Relaxed structures: ZrRhAs

Films of ZrRhAs with (110) faces were cut to different thicknesses. Each has the bulk's composition, and bare surfaces. Indices refer to the conventional cell of the ordered crystal (F-43m). The in-plane lattice was held at the bulk's, and all atoms relaxed.

The (110) surface of ZrRhAs (F-43m), 4.3 Å film, relaxed in r2SCAN (VASP):
6
Lattice="6.075 0 0 0 4.2956 0 0 0 15.1351" pbc="T T F"
Rh 4.541 0 6.512
As 0.1 2.148 6.463
Zr 2.953 2.148 6.667
Zr 5.99 0 8.468
Rh 1.503 2.148 8.623
As 3.137 0 8.672

The (110) surface of ZrRhAs (F-43m), 4.3 Å film, relaxed in PBEsol (GPAW):
6
Lattice="6.039 0 0 0 4.2702 0 0 0 15.1351" pbc="T T F"
Rh 4.528 0 6.517
As 0.082 2.135 6.476
Zr 2.939 2.135 6.653
Zr 5.958 0 8.482
Rh 1.509 2.135 8.618
As 3.101 0 8.659

The (110) surface of ZrRhAs (F-43m), 6.4 Å film, relaxed in r2SCAN (VASP):
9
Lattice="6.075 0 0 0 4.2956 0 0 0 17.2702" pbc="T T F"
As 0.07 2.148 6.447
Zr 3.001 2.148 6.517
Rh 4.49 0 6.624
As 3.002 0 8.635
Zr 6.063 0 8.635
Rh 1.631 2.148 8.635
Rh 4.49 0 10.647
As 0.07 2.148 10.823
Zr 3.001 2.148 10.753

The (110) surface of ZrRhAs (F-43m), 6.4 Å film, relaxed in PBEsol (GPAW):
9
Lattice="6.039 0 0 0 4.2702 0 0 0 17.2702" pbc="T T F"
As 0.056 2.135 6.463
Zr 2.985 2.135 6.521
Rh 4.474 0 6.621
As 2.989 0 8.635
Zr 6.03 0 8.635
Rh 1.615 2.135 8.635
Rh 4.474 0 10.649
Zr 2.985 2.135 10.749
As 0.056 2.135 10.807

The (110) surface of ZrRhAs (F-43m), 8.5 Å film, relaxed in r2SCAN (VASP):
12
Lattice="6.075 0 0 0 4.2956 0 0 0 19.4053" pbc="T T F"
As 0.076 2.148 6.441
Rh 4.473 0 6.591
Zr 2.975 2.148 6.553
Zr 0.009 0 8.549
As 3.03 0 8.633
Rh 1.586 2.148 8.677
Rh 4.624 0 10.729
As 6.068 2.148 10.772
Zr 3.047 2.148 10.856
Rh 1.435 2.148 12.815
Zr 6.013 0 12.852
As 3.113 0 12.964

The (110) surface of ZrRhAs (F-43m), 8.5 Å film, relaxed in PBEsol (GPAW):
12
Lattice="6.039 0 0 0 4.2702 0 0 0 19.4053" pbc="T T F"
As 0.061 2.135 6.461
Rh 4.46 0 6.6
Zr 2.963 2.135 6.561
Zr 0.007 0 8.565
As 3.015 0 8.638
Rh 1.572 2.135 8.671
Rh 4.591 0 10.734
Zr 3.027 2.135 10.841
As 6.034 2.135 10.767
Zr 5.982 0 12.844
Rh 1.441 2.135 12.805
As 3.081 0 12.945

The (110) surface of ZrRhAs (F-43m), 10.7 Å film, relaxed in r2SCAN (VASP):
15
Lattice="6.075 0 0 0 4.2956 0 0 0 21.5405" pbc="T T F"
As 0.061 2.148 6.435
Zr 2.977 2.148 6.536
Rh 4.477 0 6.595
As 3.019 0 8.625
Zr 6.064 0 8.571
Rh 1.582 2.148 8.648
Rh 4.573 0 10.77
As 0.022 2.148 10.77
Zr 3.088 2.148 10.77
As 3.019 0 12.915
Rh 1.582 2.148 12.893
Zr 6.064 0 12.969
Rh 4.477 0 14.945
Zr 2.977 2.148 15.005
As 0.061 2.148 15.106

The (110) surface of ZrRhAs (F-43m), 10.7 Å film, relaxed in PBEsol (GPAW):
15
Lattice="6.039 0 0 0 4.2702 0 0 0 21.5405" pbc="T T F"
As 0.051 2.135 6.458
Zr 2.96 2.135 6.544
Rh 4.461 0 6.605
As 3.005 0 8.636
Zr 6.028 0 8.587
Rh 1.569 2.135 8.651
Rh 4.545 0 10.77
As 0.025 2.135 10.77
Zr 3.066 2.135 10.77
As 3.005 0 12.905
Rh 1.569 2.135 12.889
Zr 6.028 0 12.953
Rh 4.461 0 14.935
Zr 2.96 2.135 14.997
As 0.051 2.135 15.082
